Relaxed structures: Imma Zn2SnO4(101) [spinel (111)] on P63mc AlN(0001)A

2 cells of Zn2SnO4(101) on 8 of AlN(0001)A, with [1-1-1] along [11-20]; the film is strained by +2.1% and −0.5% in the plane and −0.5% along its normal. The learned potential PET-MAD placed the film on the substrate, for up to three pairs of terminations. DFT then relaxed up to 6 Å on each side of the interface, with the rest of the substrate held and the rest of the film rigid, and the same atoms of each slab alone.

The interface (72 Al, 72 N, 80 O, 20 Sn and 40 Zn atoms), relaxed in r2SCAN+rVV10:
284
Lattice="6.2031 0 0 0 10.7442 0 0 0 60.48" pbc="T T F"
Al 4.652 2.683 7.197
Al 1.55 8.056 7.197
N 4.652 1.018 8.038
N 3.21 3.516 8.041
N 6.093 3.517 8.041
N 1.55 6.39 8.038
N 0.108 8.888 8.041
N 2.991 8.889 8.041
N 1.548 0.893 8.283
N 4.65 6.265 8.283
Al 1.549 4.474 8.44
Al 4.651 9.846 8.44
Al 0.085 1.739 8.799
Al 3.015 1.738 8.798
Al 4.651 4.575 8.798
Al 3.187 7.111 8.799
Al 6.117 7.11 8.798
Al 1.55 9.947 8.798
N 1.549 4.475 10.456
N 4.651 9.847 10.456
N 3.11 1.794 10.662
N 6.194 1.795 10.662
N 4.651 4.465 10.662
N 0.009 7.166 10.662
N 3.092 7.167 10.662
N 1.549 9.837 10.662
Al 1.55 0.893 11.215
Al 4.651 0.88 11.198
Al 0.01 3.589 11.198
Al 3.088 3.586 11.196
Al 1.55 6.252 11.198
Al 4.652 6.265 11.215
Al 3.112 8.961 11.198
Al 6.19 8.958 11.196
N 1.551 0.895 13.092
N 4.652 0.895 13.092
N 0 3.581 13.092
N 3.102 3.581 13.092
N 1.551 6.267 13.092
N 4.652 6.267 13.092
N 0 8.954 13.092
N 3.102 8.954 13.092
Al 0 1.791 13.68
Al 3.102 1.791 13.68
Al 1.551 4.477 13.68
Al 4.652 4.477 13.68
Al 0 7.163 13.68
Al 3.102 7.163 13.68
Al 1.551 9.849 13.68
Al 4.652 9.849 13.68
N 0 1.791 15.578
N 3.102 1.791 15.578
N 1.551 4.477 15.578
N 4.652 4.477 15.578
N 0 7.163 15.578
N 3.102 7.163 15.578
N 1.551 9.849 15.578
N 4.652 9.849 15.578
Al 1.551 0.895 16.166
Al 4.652 0.895 16.166
Al 0 3.581 16.166
Al 3.102 3.581 16.166
Al 1.551 6.267 16.166
Al 4.652 6.267 16.166
Al 0 8.954 16.166
Al 3.102 8.954 16.166
N 1.551 0.895 18.064
N 4.652 0.895 18.064
N 0 3.581 18.064
N 3.102 3.581 18.064
N 1.551 6.267 18.064
N 4.652 6.267 18.064
N 0 8.954 18.064
N 3.102 8.954 18.064
Al 0 1.791 18.652
Al 3.102 1.791 18.652
Al 1.551 4.477 18.652
Al 4.652 4.477 18.652
Al 0 7.163 18.652
Al 3.102 7.163 18.652
Al 1.551 9.849 18.652
Al 4.652 9.849 18.652
N 0 1.791 20.55
N 3.102 1.791 20.55
N 1.551 4.477 20.55
N 4.652 4.477 20.55
N 0 7.163 20.55
N 3.102 7.163 20.55
N 1.551 9.849 20.55
N 4.652 9.849 20.55
Al 1.551 0.895 21.138
Al 4.652 0.895 21.138
Al 0 3.581 21.138
Al 3.102 3.581 21.138
Al 1.551 6.267 21.138
Al 4.652 6.267 21.138
Al 0 8.954 21.138
Al 3.102 8.954 21.138
N 1.551 0.895 23.036
N 4.652 0.895 23.036
N 0 3.581 23.036
N 3.102 3.581 23.036
N 1.551 6.267 23.036
N 4.652 6.267 23.036
N 0 8.954 23.036
N 3.102 8.954 23.036
Al 0.001 1.793 23.632
Al 3.101 1.794 23.634
Al 1.55 4.473 23.643
Al 4.653 4.476 23.636
Al 3.103 7.163 23.643
Al 6.202 7.159 23.628
Al 4.648 9.849 23.645
Al 1.554 9.851 23.639
N 0.006 1.793 25.513
N 3.098 1.795 25.517
N 1.546 4.47 25.531
N 4.652 4.48 25.519
N 3.105 7.164 25.544
N 6.198 7.154 25.51
N 4.643 9.848 25.547
N 1.558 9.854 25.538
Al 1.551 0.912 26.117
Al 4.656 0.919 26.122
Al 3.106 3.586 26.14
Al 1.542 6.258 26.126
Al 4.66 6.256 26.123
Al 0.005 8.939 26.107
Al 6.192 3.577 26.15
Al 3.094 8.948 26.165
N 1.557 0.916 28.033
N 4.66 1.002 27.99
N 6.116 3.536 28.023
N 3.169 3.554 28.008
N 1.533 6.324 27.992
N 4.668 6.261 28.04
N 0.066 8.895 27.974
N 3.017 8.901 28.109
Zn 4.687 9.884 28.432
Al 3.086 7.086 28.549
Al 1.49 9.875 28.538
Al 3.12 1.812 28.557
Al 6.198 1.805 28.636
Zn 1.529 4.455 28.59
Al 4.65 4.467 28.65
Al 0.015 7.163 28.563
O 0.026 1.638 30.429
O 3.192 1.828 30.425
O 4.54 4.555 30.442
O 3.084 7.078 30.41
O 0.085 7.233 30.438
O 1.467 9.885 30.402
O 4.77 9.907 30.543
O 1.604 4.517 30.582
Zn 3.133 8.972 30.599
Zn 1.561 0.988 31.542
Sn 3.134 3.634 31.538
Sn 4.74 0.966 31.563
Sn 1.575 6.235 31.571
Zn 4.695 6.209 31.555
Sn 0.048 8.992 31.601
O 3.177 0.141 32.654
O 1.749 2.662 32.733
O 4.598 2.671 32.721
O 3.094 5.389 32.731
O 1.552 8.048 32.663
O 4.801 8.037 32.687
O 0.005 10.736 32.726
O 0.051 5.563 32.757
Zn 0.106 3.638 33.246
Zn 3.223 9.038 33.368
Zn 3.09 1.794 33.998
Zn 6.161 7.141 34.02
Zn 2.972 5.297 34.716
Zn 6.085 10.688 34.73
O 1.562 0.907 35.298
O 4.449 0.9 35.315
O 3.001 3.412 35.315
O 6.196 3.583 35.312
O 1.347 6.272 35.315
O 4.663 6.279 35.298
O 6.102 8.784 35.315
O 3.094 8.955 35.312
Sn 1.478 2.649 36.458
Zn 4.58 2.649 36.454
Sn 6.129 5.336 36.458
Zn 1.478 8.021 36.454
Sn 4.58 8.021 36.458
Sn 3.028 10.708 36.458
O 2.963 1.716 37.604
O 6.157 1.886 37.597
O 1.392 4.391 37.617
O 4.707 4.397 37.599
O 6.065 7.088 37.604
O 3.055 7.258 37.597
O 1.606 9.769 37.599
O 4.494 9.764 37.617
Zn 6.197 0.002 38.2
Zn 3.095 5.374 38.2
Zn 6.08 3.515 38.905
Zn 2.979 8.887 38.905
Zn 2.867 1.661 39.613
Zn 5.969 7.033 39.613
O 1.253 2.637 40.211
O 4.569 2.643 40.195
O 6.008 5.148 40.212
O 3 5.319 40.209
O 1.468 8.015 40.195
O 4.355 8.009 40.211
O 2.906 10.52 40.212
O 6.101 10.691 40.209
Sn 6.035 1.7 41.355
Zn 1.384 4.386 41.351
Sn 4.486 4.386 41.355
Sn 2.934 7.072 41.355
Sn 1.384 9.758 41.355
Zn 4.486 9.758 41.351
O 1.298 0.756 42.513
O 4.613 0.761 42.495
O 5.971 3.453 42.501
O 2.961 3.622 42.494
O 1.512 6.133 42.495
O 4.4 6.128 42.513
O 2.869 8.825 42.501
O 6.063 8.994 42.494
Zn 3.001 1.738 43.096
Zn 6.102 7.11 43.096
Zn 2.884 5.251 43.802
Zn 5.986 10.623 43.802
Zn 5.875 3.397 44.509
Zn 2.773 8.77 44.509
O 5.914 1.513 45.108
O 2.906 1.683 45.105
O 1.374 4.379 45.091
O 4.261 4.373 45.108
O 2.812 6.885 45.108
O 6.007 7.055 45.105
O 1.159 9.745 45.108
O 4.475 9.752 45.091
Zn 1.29 0.75 46.247
Zn 4.392 6.122 46.247
Sn 4.392 0.75 46.251
Sn 2.84 3.437 46.251
Sn 1.29 6.122 46.251
Sn 5.941 8.809 46.251
O 1.417 2.497 47.392
O 4.306 2.492 47.41
O 2.775 5.189 47.397
O 5.969 5.358 47.391
O 1.204 7.864 47.41
O 4.519 7.869 47.392
O 5.877 10.561 47.397
O 2.867 10.73 47.391
Zn 6.008 3.474 47.993
Zn 2.907 8.846 47.993
Zn 2.755 1.563 48.696
Zn 5.903 7.03 48.73
Zn 2.675 5.191 49.358
Zn 5.768 10.451 49.387
O 1.237 0.742 49.965
O 4.161 0.71 49.967
O 2.675 3.314 49.977
O 1.052 6.056 49.976
O 4.341 6.093 49.958
O 5.793 8.603 50.02
O 2.81 8.808 50.009
O 5.861 3.391 50.075
Zn 4.234 2.439 51.002
Sn 1.217 2.45 51.121
Sn 5.807 5.222 51.108
Sn 4.244 7.862 51.214
Sn 2.735 10.521 51.218
Zn 1.138 7.886 51.349
O 2.736 1.612 52.156
O 5.751 6.896 52.212
O 2.714 7.027 52.225
O 1.284 9.65 52.278
O 4.22 9.619 52.295
O 5.912 1.678 52.392
O 1.018 4.177 52.413
O 4.358 4.258 52.372
Zn 2.687 5.212 52.437
Zn 5.862 10.484 52.45
Zn 5.656 3.284 53.298

The strained slab of Imma Zn2SnO4(101) [spinel (111)] alone (80 O, 20 Sn and 40 Zn atoms), relaxed in r2SCAN+rVV10:
140
Lattice="6.2031 0 0 0 10.7442 0 0 0 38.4" pbc="T T F"
Zn 1.558 0.963 7.553
O 6.12 1.784 7.845
Zn 6.128 3.69 7.827
Zn 3.148 8.897 7.896
O 3.168 1.853 7.972
O 1.594 4.511 8.004
O 4.522 4.55 7.984
O 3.124 7.074 8.039
O 0.101 7.223 8.039
O 1.532 9.889 7.977
O 4.757 9.921 7.983
Zn 4.712 6.297 8.938
Sn 4.676 0.92 8.997
Sn 3.108 3.642 9.029
Sn 0.037 8.957 9.041
Sn 1.596 6.297 9.056
Zn 1.545 0.835 10.223
O 4.663 2.66 10.196
O 3.03 5.327 10.264
O 0.069 5.549 10.267
O 1.509 8.088 10.29
O 4.841 8.073 10.276
O 6.096 10.716 10.294
O 3.295 0.138 10.359
O 1.754 2.727 10.354
Zn 0.112 3.732 10.896
Zn 3.222 8.923 10.903
Zn 6.184 7.157 11.527
Zn 3.405 1.983 11.594
Zn 2.96 5.331 12.234
Zn 6.028 10.632 12.373
O 1.554 0.905 12.88
O 4.441 0.898 12.897
O 2.993 3.41 12.897
O 6.188 3.58 12.895
O 1.34 6.27 12.897
O 4.656 6.277 12.88
O 6.095 8.782 12.897
O 3.086 8.953 12.895
Sn 1.471 2.647 14.04
Zn 4.572 2.647 14.037
Sn 6.122 5.334 14.041
Zn 1.471 8.019 14.037
Sn 4.572 8.019 14.04
Sn 3.02 10.706 14.041
O 2.956 1.714 15.186
O 6.149 1.883 15.18
O 1.385 4.389 15.199
O 4.7 4.394 15.181
O 6.058 7.086 15.186
O 3.048 7.256 15.18
O 1.598 9.767 15.181
O 4.486 9.761 15.199
Zn 6.189 -0.001 15.782
Zn 3.087 5.372 15.782
Zn 6.073 3.513 16.488
Zn 2.971 8.885 16.488
Zn 2.86 1.659 17.195
Zn 5.961 7.031 17.195
O 1.246 2.635 17.793
O 4.562 2.641 17.777
O 6 5.146 17.794
O 2.992 5.317 17.791
O 1.46 8.013 17.777
O 4.347 8.007 17.793
O 2.899 10.518 17.794
O 6.094 10.689 17.791
Sn 6.028 1.698 18.937
Zn 1.377 4.383 18.933
Sn 4.478 4.383 18.937
Sn 2.926 7.07 18.937
Sn 1.377 9.755 18.937
Zn 4.478 9.755 18.933
O 1.291 0.754 20.096
O 4.606 0.759 20.077
O 5.963 3.45 20.083
O 2.954 3.62 20.076
O 1.504 6.131 20.077
O 4.392 6.126 20.096
O 2.862 8.822 20.083
O 6.055 8.992 20.076
Zn 2.993 1.736 20.678
Zn 6.095 7.108 20.678
Zn 2.877 5.249 21.384
Zn 5.978 10.621 21.384
Zn 5.867 3.395 22.091
Zn 2.765 8.767 22.091
O 5.906 1.51 22.69
O 2.898 1.681 22.688
O 1.366 4.377 22.673
O 4.253 4.371 22.69
O 2.805 6.883 22.69
O 6 7.053 22.688
O 1.152 9.743 22.69
O 4.468 9.749 22.673
Zn 1.283 0.748 23.83
Sn 4.384 0.748 23.833
Sn 2.832 3.434 23.834
Sn 1.282 6.12 23.833
Zn 4.384 6.12 23.83
Sn 5.934 8.806 23.834
O 1.41 2.495 24.974
O 4.298 2.49 24.992
O 2.768 5.187 24.979
O 5.961 5.356 24.973
O 1.196 7.862 24.992
O 4.511 7.867 24.974
O 5.869 10.559 24.979
O 2.86 10.728 24.973
Zn 6.001 3.472 25.575
Zn 2.899 8.844 25.575
Zn 2.748 1.561 26.278
Zn 5.895 7.028 26.313
Zn 2.668 5.189 26.941
Zn 5.76 10.449 26.969
O 1.23 0.74 27.547
O 4.153 0.708 27.549
O 4.334 6.091 27.54
O 2.667 3.311 27.559
O 1.045 6.053 27.558
O 5.785 8.601 27.602
O 2.802 8.806 27.592
O 5.853 3.388 27.657
Zn 4.227 2.437 28.584
Sn 1.21 2.447 28.703
Sn 5.799 5.22 28.69
Sn 4.237 7.86 28.796
Sn 2.727 10.519 28.8
Zn 1.13 7.883 28.931
O 2.728 1.61 29.738
O 5.743 6.894 29.794
O 2.706 7.025 29.808
O 1.276 9.647 29.86
O 4.212 9.617 29.878
O 5.904 1.676 29.974
O 1.01 4.174 29.996
O 4.351 4.256 29.954
Zn 2.679 5.21 30.019
Zn 5.854 10.482 30.032
Zn 5.649 3.282 30.88
